Relaxed point defects in Ca4P2O9 (P21)

Each is one defect in a periodic cell, named by the atoms that it adds and removes. Nearby atoms may have rearranged, and its site needn't be the most stable one. Unless it was free, the lattice is the bulk crystal's, which may come from another functional.

S in place of one P atom (Ca32O72P15S, charge +1), loosely relaxed in r2SCAN:
120
Lattice="6.8549 0 9.4341 7.1427 0 -9.4276 0 11.9442 0" pbc="T T T"
Ca 6.899 3.276 -8.428
O 7.665 6.518 -6.945
O 6.792 9.519 -6.657
P 8.749 5.607 -6.39
Ca 7.182 11.901 -6
O 6.429 2.316 -5.912
P 5.078 3.06 -5.871
Ca 8.726 2.752 -5.208
O 8.527 5.135 -4.935
O 9.37 9.695 -4.863
O 5.44 6.665 -4.831
O 8.695 0.698 -4.616
O 4.836 3.744 -4.534
O 5.597 11.155 -4.463
Ca 5.417 8.772 -4.432
Ca 3.65 5.767 -3.891
Ca 10.688 5.781 -3.949
Ca 6.932 6.003 -3.453
O 7.718 8.275 -3.545
P 9.079 9.002 -3.543
O 3.265 8.04 -3.225
O 10.235 8.008 -3.228
P 5.387 11.611 -3.008
O 4.093 0.478 -2.942
O 11.091 0.496 -2.945
O 2.732 3.001 -2.722
O 9.687 3.032 -2.688
O 7.371 3.555 -2.688
O 6.477 0.59 -2.472
Ca 1.841 0.438 -2.398
Ca 8.836 0.389 -2.415
Ca 5.086 2.727 -2.373
Ca 12.194 2.746 -2.37
O 9.052 10.009 -2.359
O 2.07 10.03 -2.346
O 8.927 5.282 -2.104
O 1.945 5.367 -2.135
O 5.309 10.338 -2.127
O 12.288 10.34 -2.128
P 1.657 3.846 -2.03
S 8.647 3.82 -2.012
O 5.025 5.1 -2.027
O 11.98 5.109 -2.024
O 5.893 7.335 -1.504
O 12.85 7.357 -1.52
Ca 3.748 8.692 -0.965
Ca 10.747 8.716 -0.979
Ca 7.232 9.244 -0.994
P 5.359 6.033 -0.851
P 12.325 6.055 -0.86
O 8.603 3.467 -0.578
O 1.601 3.516 -0.531
Ca 5.257 0.097 -0.109
Ca 12.259 0.098 -0.114
O 5.159 2.303 -0.146
O 12.134 2.308 -0.14
O 7.578 11.447 -0.073
O 0.577 11.452 -0.061
O 2.892 0.445 -0.001
O 9.89 0.444 -0.009
O 6.447 5.424 0.045
O 4.129 6.375 0.012
O 11.084 6.4 -0.011
O 13.403 5.465 0.059
Ca 1.735 6.071 0.123
Ca 8.724 6.136 0.181
O 1.855 8.261 0.163
O 8.854 8.295 0.164
O 5.399 9.462 0.537
O 12.39 9.477 0.529
P 8.654 0.094 0.845
P 1.661 0.089 0.856
Ca 3.256 2.731 0.949
Ca 10.272 2.724 1.027
Ca 6.731 3.264 1.06
O 1.146 1.392 1.532
O 8.137 1.404 1.499
P 5.345 9.799 2.035
P 12.339 9.809 2.028
O 1.994 11.08 2.013
O 8.986 11.103 2.017
O 8.701 4.352 2.11
O 5.069 11.324 2.135
O 12.066 11.335 2.137
O 1.704 4.33 2.159
O 4.918 4.072 2.38
O 11.942 4.067 2.379
Ca 5.15 6.449 2.397
Ca 12.152 6.442 2.392
O 7.518 6.527 2.442
Ca 1.853 8.715 2.398
Ca 8.858 8.738 2.405
O 4.263 8.963 2.728
O 11.253 8.976 2.719
O 6.654 9.516 2.789
O 9.899 6.435 2.929
P 8.61 5.621 3.004
O 2.905 6.412 3.007
O 3.74 2.047 3.199
O 10.75 2.087 3.274
Ca 7.031 11.918 3.424
O 6.257 2.325 3.531
P 4.89 3.04 3.539
Ca 3.349 11.713 3.88
Ca 10.344 11.748 3.897
Ca 8.528 2.777 4.432
O 8.399 5.162 4.456
O 5.347 6.65 4.602
O 9.247 9.71 4.577
O 8.53 0.678 4.824
O 4.568 3.687 4.88
Ca 5.334 8.76 5.018
O 5.449 11.156 4.969
O 7.593 8.297 5.903
P 8.954 9.026 5.903
Ca 6.842 5.978 6.02
P 5.235 11.615 6.423
O 7.201 3.571 6.654
O 6.33 0.582 6.971
Ca 7.097 9.238 8.44

S in place of one P atom (Ca32O72P15S, charge +1), relaxed in HSE06:
120
Lattice="6.8549 0 9.4341 7.1427 0 -9.4276 0 11.9442 0" pbc="T T T"
Ca 6.898 3.278 -8.439
O 7.66 6.51 -6.939
O 6.791 9.524 -6.67
P 8.745 5.603 -6.389
Ca 7.172 11.906 -5.985
O 6.43 2.305 -5.901
P 5.086 3.05 -5.865
Ca 8.727 2.742 -5.212
O 8.526 5.127 -4.938
O 9.368 9.688 -4.862
O 5.429 6.676 -4.825
O 8.704 0.696 -4.626
O 4.846 3.735 -4.533
O 5.586 11.153 -4.454
Ca 5.419 8.778 -4.445
Ca 3.653 5.768 -3.889
Ca 10.694 5.786 -3.948
O 7.717 8.269 -3.558
Ca 6.931 6.012 -3.471
P 9.075 8.991 -3.548
O 3.26 8.037 -3.221
O 10.23 8.005 -3.227
P 5.39 11.61 -3.001
O 4.101 0.476 -2.923
O 11.098 0.499 -2.925
O 2.729 3.017 -2.718
O 9.678 3.048 -2.683
O 7.372 3.553 -2.667
O 6.486 0.584 -2.479
Ca 1.844 0.421 -2.417
Ca 8.837 0.367 -2.439
Ca 5.076 2.725 -2.362
Ca 12.201 2.75 -2.361
O 2.061 10.018 -2.353
O 9.042 9.995 -2.368
O 8.916 5.274 -2.099
O 1.94 5.374 -2.132
O 5.312 10.343 -2.123
O 12.29 10.346 -2.125
S 8.643 3.822 -2.008
P 1.658 3.856 -2.024
O 5.032 5.107 -2.026
O 11.983 5.118 -2.024
O 5.898 7.334 -1.494
O 12.854 7.356 -1.512
Ca 3.745 8.686 -0.962
Ca 10.741 8.712 -0.974
Ca 7.232 9.248 -0.981
P 12.325 6.057 -0.861
P 5.369 6.032 -0.85
O 8.612 3.473 -0.585
O 1.608 3.526 -0.529
Ca 5.257 0.101 -0.104
Ca 12.258 0.106 -0.11
O 5.15 2.295 -0.142
O 12.142 2.302 -0.139
O 7.578 11.448 -0.068
O 0.579 11.453 -0.058
O 2.886 0.444 0.002
O 9.885 0.444 -0.008
O 6.452 5.42 0.041
O 4.139 6.366 0.009
O 11.087 6.397 -0.014
O 13.399 5.464 0.052
Ca 1.735 6.076 0.118
Ca 8.725 6.145 0.184
O 1.857 8.254 0.158
O 8.852 8.291 0.163
O 5.392 9.468 0.535
O 12.385 9.49 0.527
P 8.65 0.103 0.842
P 1.655 0.095 0.854
Ca 3.256 2.728 0.948
Ca 10.289 2.715 1.029
Ca 6.721 3.263 1.048
O 1.142 1.394 1.524
O 8.135 1.411 1.49
P 5.347 9.804 2.029
P 12.34 9.818 2.022
O 1.99 11.09 2.009
O 8.98 11.116 2.012
O 8.699 4.35 2.105
O 5.077 11.325 2.133
O 12.073 11.341 2.135
O 1.697 4.331 2.163
O 4.926 4.061 2.388
O 11.953 4.054 2.388
Ca 5.148 6.428 2.417
Ca 12.146 6.421 2.41
O 7.512 6.519 2.45
Ca 1.852 8.72 2.384
Ca 8.861 8.749 2.397
O 4.266 8.974 2.723
O 11.258 8.991 2.714
O 6.652 9.52 2.777
O 9.889 6.435 2.91
P 8.609 5.616 2.993
O 2.896 6.407 2.998
O 3.746 2.046 3.193
O 10.757 2.088 3.277
Ca 7.026 11.926 3.441
O 6.254 2.322 3.547
P 4.892 3.034 3.545
Ca 3.349 11.718 3.873
Ca 10.339 11.753 3.894
Ca 8.52 2.779 4.449
O 8.41 5.162 4.445
O 5.338 6.662 4.611
O 9.248 9.704 4.58
O 8.538 0.684 4.818
O 4.564 3.683 4.879
Ca 5.346 8.767 5.002
O 5.44 11.158 4.977
O 7.597 8.29 5.89
P 8.953 9.017 5.9
Ca 6.85 5.985 6.002
P 5.236 11.616 6.429
O 7.205 3.577 6.666
O 6.338 0.576 6.964
Ca 7.099 9.241 8.452

S in place of one P atom (Ca32O72P15S, atomic moments summing to 0.7 μB), loosely relaxed in HSE06:
120
Lattice="6.8549 0 9.4341 7.1427 0 -9.4276 0 11.9442 0" pbc="T T T"
Ca 6.917 3.256 -8.432
O 7.651 6.504 -6.975
O 6.792 9.518 -6.694
P 8.749 5.61 -6.421
Ca 7.188 11.917 -6.008
O 6.442 2.305 -5.912
P 5.096 3.049 -5.88
Ca 8.765 2.759 -5.028
O 8.529 5.145 -4.974
O 9.31 9.734 -4.886
O 5.426 6.673 -4.815
O 8.699 0.677 -4.646
O 4.868 3.735 -4.545
O 5.604 11.149 -4.46
Ca 5.447 8.764 -4.435
Ca 3.664 5.765 -3.869
Ca 10.61 5.827 -3.867
O 7.72 8.282 -3.57
P 9.063 9.028 -3.567
Ca 6.963 5.977 -3.433
O 10.262 8.086 -3.286
O 3.259 8.044 -3.222
O 11.1 0.395 -2.975
O 4.097 0.485 -2.966
P 5.389 11.624 -3.015
O 2.743 3.042 -2.743
O 7.519 3.656 -2.692
O 6.476 0.608 -2.49
O 9.638 2.616 -2.462
Ca 1.845 0.432 -2.43
Ca 8.836 0.398 -2.431
Ca 12.13 2.709 -2.369
Ca 5.163 2.758 -2.379
O 2.049 10.02 -2.362
O 9.026 10.005 -2.367
S 8.867 3.929 -2.071
O 1.915 5.369 -2.123
O 8.807 5.646 -2.072
O 12.326 10.284 -2.15
O 5.309 10.371 -2.117
P 1.654 3.845 -2.033
O 5.035 5.108 -1.993
O 11.949 5.093 -1.997
O 12.861 7.323 -1.522
O 5.844 7.365 -1.484
Ca 3.732 8.701 -0.962
Ca 10.727 8.691 -0.987
Ca 7.235 9.238 -0.983
P 12.328 6.036 -0.846
P 5.334 6.063 -0.83
O 8.761 3.751 -0.564
O 1.617 3.491 -0.544
O 5.164 2.305 -0.16
Ca 5.271 0.109 -0.113
Ca 12.263 0.091 -0.118
O 12.164 2.278 -0.139
O 0.587 11.427 -0.078
O 7.582 11.448 -0.07
O 2.896 0.423 -0.03
O 9.901 0.418 0.015
O 13.416 5.429 0.038
O 4.082 6.393 -0.002
O 11.124 6.412 0.028
O 6.387 5.485 0.115
Ca 1.721 6.078 0.116
Ca 8.724 6.127 0.15
O 1.842 8.261 0.15
O 8.858 8.319 0.176
O 5.379 9.477 0.533
O 12.366 9.492 0.516
P 1.666 0.076 0.827
P 8.649 0.109 0.843
Ca 3.26 2.719 0.946
Ca 10.286 2.739 0.971
Ca 6.758 3.313 0.97
O 1.146 1.373 1.485
O 8.126 1.434 1.452
P 5.347 9.812 2.028
P 12.333 9.815 2.014
O 2.009 11.079 1.985
O 8.951 11.141 2.038
O 1.724 4.344 2.127
O 5.091 11.337 2.126
O 12.069 11.337 2.131
O 8.653 4.327 2.174
O 4.953 4.03 2.397
O 11.962 4.054 2.375
Ca 5.14 6.39 2.432
Ca 12.141 6.414 2.426
Ca 1.85 8.718 2.376
Ca 8.86 8.743 2.391
O 7.497 6.529 2.495
O 4.263 8.998 2.732
O 11.258 8.987 2.715
O 6.655 9.514 2.762
O 9.884 6.42 2.909
P 8.594 5.62 3.022
O 2.884 6.442 2.96
O 3.738 2.017 3.166
O 10.763 2.092 3.263
Ca 7.029 11.935 3.441
P 4.859 3.015 3.561
O 6.22 2.309 3.657
Ca 3.35 11.708 3.881
Ca 10.346 11.767 3.896
Ca 8.51 2.799 4.434
O 8.416 5.187 4.485
O 5.303 6.625 4.631
O 9.241 9.707 4.575
O 8.543 0.7 4.81
O 4.428 3.668 4.871
Ca 5.339 8.736 4.995
O 5.488 11.106 4.957
O 7.597 8.279 5.882
P 8.948 9.016 5.893
Ca 6.823 5.966 6.016
P 5.258 11.557 6.407
O 7.196 3.553 6.666
O 6.332 0.54 6.958
Ca 7.088 9.227 8.439

S in place of one P atom (Ca32O72P15S, charge -1), loosely relaxed in HSE06:
120
Lattice="6.8549 0 9.4341 7.1427 0 -9.4276 0 11.9442 0" pbc="T T T"
Ca 6.914 3.233 -8.433
Ca 5.292 6.357 -6.932
O 7.613 6.491 -6.926
O 6.794 9.476 -6.799
P 8.757 5.632 -6.426
O 6.414 2.264 -5.878
P 5.058 2.981 -5.883
Ca 7.251 11.816 -5.936
Ca 8.71 2.862 -5.123
O 9.067 10.047 -4.953
O 8.677 5.253 -4.944
O 5.506 6.576 -4.729
O 8.711 0.814 -4.598
O 4.736 3.641 -4.557
Ca 5.445 8.681 -4.444
O 5.611 11.076 -4.445
O 7.703 8.305 -3.875
Ca 3.708 5.731 -3.847
P 8.992 9.112 -3.752
O 10.301 8.316 -3.694
Ca 10.559 5.829 -3.605
Ca 7.219 6.09 -3.274
O 3.247 8.025 -3.217
O 4.071 0.415 -2.986
P 5.365 11.557 -3.007
O 11.067 0.436 -2.872
O 9.775 3.39 -2.797
O 2.75 2.991 -2.689
O 7.412 3.618 -2.66
O 6.442 0.55 -2.478
Ca 8.787 0.229 -2.447
Ca 5.122 2.739 -2.375
Ca 12.171 2.738 -2.357
O 8.912 9.893 -2.408
O 2.015 9.989 -2.341
O 12.333 10.296 -2.188
O 1.929 5.343 -2.111
O 9.096 6.506 -2.052
O 5.282 10.318 -2.093
S 8.59 2.982 -1.971
P 1.676 3.824 -1.988
O 5.007 5.073 -1.962
O 12.041 5.045 -1.905
O 5.845 7.344 -1.501
O 12.817 7.305 -1.459
Ca 10.514 8.396 -1.165
Ca 3.722 8.686 -0.962
Ca 7.239 9.146 -0.904
P 5.348 6.041 -0.83
P 12.385 5.995 -0.755
O 8.734 3.641 -0.61
O 1.662 3.501 -0.49
Ca 12.201 0.044 -0.124
Ca 5.283 0.097 -0.125
O 2.883 0.431 -0.058
O 5.174 2.29 -0.143
O 12.142 2.257 -0.135
O 7.577 11.394 -0.081
O 0.562 11.455 -0.082
O 9.875 0.401 -0.011
Ca 8.777 6.065 0
O 4.12 6.4 0.018
O 13.525 5.424 0.083
O 6.428 5.464 0.082
O 1.826 8.266 0.145
Ca 1.788 6.081 0.155
O 11.199 6.287 0.169
O 8.842 8.308 0.287
O 12.25 9.492 0.486
O 5.345 9.452 0.567
P 1.658 0.093 0.811
P 8.637 0.076 0.83
Ca 3.285 2.717 0.981
Ca 10.285 2.732 0.994
Ca 6.766 3.301 1.018
O 8.104 1.398 1.428
O 1.175 1.39 1.497
P 12.304 9.797 1.984
O 2.017 11.09 1.956
O 8.946 11.12 2.031
P 5.312 9.827 2.051
O 12.082 11.326 2.143
O 5.094 11.36 2.111
O 1.653 4.291 2.218
O 8.707 4.324 2.161
O 11.947 4 2.385
O 4.97 4.059 2.385
Ca 1.834 8.726 2.364
Ca 8.859 8.69 2.43
Ca 5.144 6.391 2.493
O 7.5 6.497 2.545
O 2.863 6.447 2.696
O 11.257 8.994 2.762
O 4.205 9.068 2.778
O 6.611 9.509 2.797
P 8.61 5.593 3.046
O 9.897 6.406 3.022
O 10.749 2.009 3.212
O 3.783 2.089 3.241
Ca 7.031 11.94 3.43
O 6.313 2.305 3.497
P 4.966 3.047 3.56
Ca 10.349 11.693 3.888
Ca 3.343 11.799 3.852
Ca 8.599 2.766 4.439
O 8.401 5.111 4.495
O 9.196 9.69 4.599
O 5.253 6.631 4.679
O 8.55 0.668 4.808
O 4.737 3.7 4.9
O 5.396 11.193 4.936
Ca 5.352 8.755 4.978
O 7.58 8.237 5.904
P 8.921 8.986 5.915
Ca 6.781 5.895 6.005
P 5.225 11.59 6.411
O 7.219 3.504 6.729
O 6.321 0.566 6.926
Ca 8.678 0.4 7.005
Ca 7.019 9.203 8.465

Sc in place of one Ca atom (Ca31O72P16Sc, charge +1), loosely relaxed in r2SCAN:
120
Lattice="6.8549 0 9.4341 7.1427 0 -9.4276 0 11.9442 0" pbc="T T T"
Ca 6.893 3.283 -8.502
O 8.048 1.299 -7.832
Ca 5.324 6.362 -7.011
O 7.673 6.562 -6.949
O 6.865 9.7 -6.575
P 8.75 5.62 -6.417
Sc 7.189 0.052 -6.014
P 5.059 2.975 -5.853
O 6.357 2.116 -5.803
Ca 8.648 2.79 -4.992
O 8.534 5.149 -4.966
O 5.474 6.679 -4.812
O 9.484 9.678 -4.844
O 8.504 0.582 -4.746
O 4.818 3.706 -4.546
O 5.763 11.267 -4.538
Ca 5.5 8.786 -4.384
Ca 3.667 5.773 -3.893
Ca 10.654 5.772 -3.885
O 7.778 8.273 -3.564
P 9.132 9.007 -3.522
Ca 6.972 5.952 -3.417
O 3.24 8.042 -3.248
O 10.288 8.027 -3.167
O 11.033 0.433 -3.113
P 5.453 11.615 -3.058
O 4.115 0.408 -3.02
O 7.328 3.544 -2.807
O 9.688 2.91 -2.742
O 2.734 2.966 -2.733
Ca 8.839 0.422 -2.366
O 6.481 0.592 -2.413
Ca 5.137 2.753 -2.381
Ca 12.128 2.757 -2.405
O 2.065 10.037 -2.354
O 9.06 10.031 -2.357
O 5.375 10.277 -2.285
O 1.949 5.334 -2.13
O 8.954 5.305 -2.137
O 12.249 10.368 -2.096
P 1.66 3.811 -2.037
P 8.637 3.789 -2.04
O 5.01 5.109 -2.01
O 12.013 5.124 -2.009
O 5.89 7.345 -1.504
O 12.851 7.374 -1.476
Ca 3.742 8.685 -0.998
Ca 7.248 9.233 -0.994
Ca 10.768 8.722 -0.922
P 5.351 6.049 -0.844
P 12.339 6.06 -0.835
O 8.574 3.443 -0.547
O 1.608 3.463 -0.539
O 12.115 2.316 -0.179
Ca 5.259 0.119 -0.111
Ca 12.292 0.129 -0.13
O 5.14 2.303 -0.147
O 0.612 11.421 -0.111
O 7.587 11.435 -0.065
O 9.895 0.435 -0.036
O 4.115 6.409 0.005
O 11.11 6.386 0.034
O 2.855 0.521 0.138
O 6.42 5.45 0.078
O 13.428 5.468 0.072
Ca 1.743 6.087 0.108
Ca 8.74 6.074 0.105
O 1.858 8.283 0.164
O 8.864 8.271 0.161
O 5.354 9.558 0.465
O 12.427 9.536 0.612
P 8.674 0.08 0.843
P 1.592 0.086 0.89
Ca 10.242 2.729 0.975
Ca 3.274 2.774 0.978
Ca 6.76 3.26 1.011
O 8.144 1.373 1.516
P 5.336 9.816 1.984
O 9.043 11.083 1.998
O 1.666 4.348 2.124
O 8.718 4.363 2.116
P 12.398 9.922 2.095
O 1.89 11.108 2.09
O 5.036 11.335 2.147
O 12.188 11.473 2.164
O 4.915 4.034 2.364
O 12.051 3.977 2.405
Ca 5.168 6.413 2.406
Ca 1.872 8.706 2.407
Ca 8.88 8.722 2.395
O 7.542 6.547 2.47
O 4.278 8.944 2.666
O 6.669 9.532 2.682
O 11.307 9.152 2.834
P 8.633 5.63 3.009
O 2.911 6.413 2.955
O 9.931 6.44 2.958
O 3.67 2.074 3.262
O 10.692 2.077 3.252
Ca 7.045 11.892 3.413
O 6.213 2.275 3.545
P 4.87 3.035 3.554
Ca 3.369 11.719 3.888
Ca 10.347 11.731 3.914
Ca 8.502 2.772 4.412
O 8.417 5.162 4.461
O 5.324 6.64 4.612
O 9.179 9.716 4.566
O 8.526 0.67 4.821
O 4.6 3.734 4.876
Ca 5.281 8.735 5.016
O 5.503 11.094 4.969
O 7.562 8.299 5.931
P 8.924 9.028 5.896
Ca 6.835 5.952 6.011
P 5.209 11.597 6.393
O 7.201 3.539 6.651
Ca 8.685 0.456 7.011
O 6.258 0.603 6.966
Ca 7.097 9.233 8.428

Sc in place of one Ca atom (Ca31O72P16Sc, charge -1), loosely relaxed in r2SCAN:
120
Lattice="6.8549 0 9.4341 7.1427 0 -9.4276 0 11.9442 0" pbc="T T T"
Ca 6.864 3.255 -8.415
O 8.226 1.37 -7.877
O 7.615 6.558 -6.914
O 6.81 9.516 -6.746
P 8.744 5.655 -6.441
Ca 7.124 11.889 -5.987
O 6.366 2.289 -5.856
P 4.991 2.991 -5.904
O 8.655 5.279 -4.955
Ca 8.571 2.859 -4.881
O 9.333 9.787 -4.898
O 5.386 6.605 -4.826
O 4.629 3.62 -4.567
O 5.434 11.095 -4.566
Ca 5.234 8.724 -4.465
O 8.551 0.698 -4.429
Ca 3.666 5.657 -3.811
Ca 10.689 5.733 -3.809
O 7.729 8.313 -3.603
P 9.071 9.059 -3.587
Ca 7.003 6.094 -3.451
O 10.262 8.1 -3.298
O 3.164 7.918 -3.211
O 11.023 0.461 -2.959
P 5.716 11.327 -3.021
O 7.417 3.834 -2.869
O 9.826 3.324 -2.833
O 2.726 2.895 -2.652
Sc 8.348 0.274 -2.455
O 4.594 0.394 -2.548
Ca 2.058 0.432 -2.384
Ca 12.127 2.732 -2.386
O 5.296 9.948 -2.357
O 2.084 10.01 -2.408
O 9.026 10.051 -2.386
Ca 5.343 2.725 -2.317
O 12.266 10.322 -2.167
P 8.713 4.045 -2.069
O 1.941 5.291 -2.115
O 8.957 5.588 -2.102
P 1.649 3.768 -1.991
O 5.009 5.051 -1.991
O 12.062 5.1 -1.974
O 7.16 1.463 -1.628
O 5.88 7.284 -1.54
Ca 7.2 9.136 -1.057
Ca 3.77 8.673 -1.001
Ca 10.728 8.7 -1.01
P 5.357 6.004 -0.847
P 12.387 6.064 -0.827
O 8.706 3.691 -0.574
O 1.559 3.472 -0.489
Ca 12.243 0.083 -0.168
Ca 5.42 0.312 -0.207
O 12.116 2.282 -0.149
O 4.98 2.447 -0.069
O 7.612 11.2 -0.112
O 9.863 0.359 -0.041
O 2.873 0.453 0.026
O 4.125 6.387 -0.004
O 11.149 6.437 0.006
O 0.577 11.413 -0.039
O 6.435 5.45 0.087
O 13.445 5.477 0.114
Ca 1.773 6.07 0.122
O 8.854 8.248 0.132
O 1.845 8.269 0.115
Ca 8.788 6.062 0.177
O 5.384 9.439 0.515
O 12.385 9.473 0.459
P 8.623 11.917 0.78
P 1.644 0.088 0.872
Ca 10.186 2.652 0.908
Ca 6.771 3.231 0.887
Ca 3.185 2.747 1.077
O 8.011 1.256 1.406
P 5.332 9.835 1.997
P 12.35 9.792 1.959
O 8.976 11.033 1.992
O 1.993 11.116 2.059
O 12.071 11.318 2.071
O 5.095 11.364 2.083
O 1.602 4.328 2.186
O 8.635 4.25 2.185
Ca 1.867 8.737 2.347
O 4.99 4.043 2.397
O 11.904 4.027 2.376
Ca 5.153 6.398 2.385
Ca 12.136 6.392 2.393
Ca 8.821 8.679 2.351
O 7.48 6.475 2.505
O 11.263 8.951 2.642
O 2.88 6.443 2.713
O 4.238 9.028 2.716
O 9.87 6.38 2.783
O 6.635 9.524 2.766
P 8.597 5.565 3.002
O 10.714 1.994 3.146
O 3.726 2.137 3.38
Ca 7.039 11.918 3.431
O 6.288 2.251 3.552
P 4.973 3.061 3.594
Ca 10.346 11.66 3.761
Ca 3.32 11.811 3.95
Ca 8.574 2.752 4.471
O 8.465 5.169 4.485
O 9.295 9.597 4.537
O 5.287 6.66 4.607
O 8.638 0.625 4.842
O 4.825 3.796 4.913
O 5.415 11.17 4.94
Ca 5.292 8.773 4.966
O 7.532 8.315 5.868
P 8.927 8.967 5.875
Ca 6.817 5.915 5.978
P 5.193 11.615 6.404
O 7.205 3.509 6.666
O 6.304 0.563 6.956
O 5.777 7.342 7.908
Ca 7.099 9.256 8.385

Sc in place of one Ca atom (Ca31O72P16Sc, charge -3), loosely relaxed in r2SCAN:
120
Lattice="6.8549 0 9.4341 7.1427 0 -9.4276 0 11.9442 0" pbc="T T T"
Ca 6.966 3.157 -8.626
O 5.6 11.369 -7.246
O 8.34 2.235 -7.074
Ca 5.432 6.279 -7.026
O 7.77 6.519 -7.016
O 8.935 11.02 -6.951
O 6.67 9.12 -6.645
Sc 7.573 0.353 -6.536
P 8.948 5.799 -6.375
P 4.92 2.928 -5.832
O 6.121 2.139 -5.365
O 8.566 5.093 -5.053
Ca 8.415 2.763 -4.946
O 5.502 6.629 -4.849
O 8.533 0.614 -4.683
O 9.826 9.595 -4.673
O 4.287 3.684 -4.65
Ca 5.561 8.797 -4.474
O 5.358 11.184 -4.453
Ca 3.635 5.822 -3.965
Ca 10.666 5.674 -3.859
O 7.835 8.255 -3.757
Ca 7.028 5.989 -3.473
P 9.189 8.917 -3.476
O 3.317 8.067 -3.409
O 10.991 0.366 -3.146
O 10.228 7.861 -2.99
P 5.375 11.531 -2.967
O 9.725 3.026 -2.789
O 7.311 3.56 -2.796
O 2.692 2.907 -2.601
O 4.109 0.332 -2.506
Ca 8.787 0.328 -2.506
O 6.499 0.515 -2.534
Ca 5.099 2.688 -2.369
Ca 12.14 2.697 -2.389
O 2.124 9.973 -2.431
O 9.007 9.918 -2.304
O 2.01 5.371 -2.227
O 5.45 10.16 -2.238
O 12.222 10.31 -2.191
P 8.636 3.82 -2.064
O 5.025 5.122 -2.081
O 8.91 5.347 -2.146
P 1.709 3.867 -1.929
O 11.949 5.083 -1.945
O 6.009 7.311 -1.554
O 12.812 7.331 -1.455
Ca 3.73 8.702 -1.066
P 5.396 6.038 -0.903
Ca 10.741 8.711 -0.886
Ca 7.202 9.279 -0.906
P 12.307 6.03 -0.796
O 8.587 3.461 -0.579
O 0.594 11.246 -0.557
O 1.778 3.767 -0.406
Ca 12.357 0.083 -0.153
O 12.018 2.292 -0.205
Ca 4.855 0.153 -0.107
O 9.872 0.376 -0.108
O 5.113 2.328 -0.121
O 4.182 6.467 -0.064
O 7.516 11.453 -0.124
O 6.439 5.395 0.016
O 13.402 5.454 0.109
Ca 1.78 6.081 0.114
Ca 8.715 6.053 0.089
O 11.09 6.37 0.093
O 1.898 8.265 0.124
O 2.655 0.639 0.198
O 8.841 8.238 0.165
P 1.028 0.634 0.265
O 5.253 9.595 0.419
O 12.331 9.507 0.569
P 8.628 0.071 0.754
Ca 10.21 2.691 0.917
Ca 6.769 3.232 0.987
Ca 3.169 2.743 1.234
O 8.153 1.379 1.431
P 5.347 9.846 1.937
O 8.989 11.074 1.912
O 8.772 4.416 2.031
O 2.392 4.838 2.03
P 12.382 9.821 2.075
O 5.052 11.35 2.142
O 12.105 3.9 2.437
O 7.537 6.556 2.432
Ca 8.854 8.702 2.369
Ca 1.863 8.868 2.403
O 5.187 4.104 2.486
Ca 5.092 6.447 2.463
O 6.735 9.568 2.497
O 4.368 8.919 2.66
O 11.109 9.337 2.79
P 8.625 5.632 2.979
O 9.929 6.446 3.006
O 10.659 1.972 3.077
O 4.025 2.083 3.385
O 2.882 6.822 3.423
Ca 7.09 11.909 3.425
O 6.527 2.345 3.608
P 5.166 3.077 3.647
Ca 10.375 11.61 3.719
Ca 3.31 11.778 3.853
O 8.349 5.123 4.402
Ca 8.757 2.751 4.485
O 8.979 9.674 4.489
O 5.322 6.656 4.656
O 8.669 0.628 4.792
O 5.503 11.051 4.899
O 4.935 3.795 4.974
Ca 4.998 8.738 5.039
P 8.916 8.976 5.831
Ca 6.807 5.876 6.006
O 7.617 8.16 5.997
P 5.177 11.557 6.315
O 6.204 0.61 6.821
O 7.183 3.596 6.9
Ca 8.618 0.405 7.051
Ca 7.12 9.173 8.359
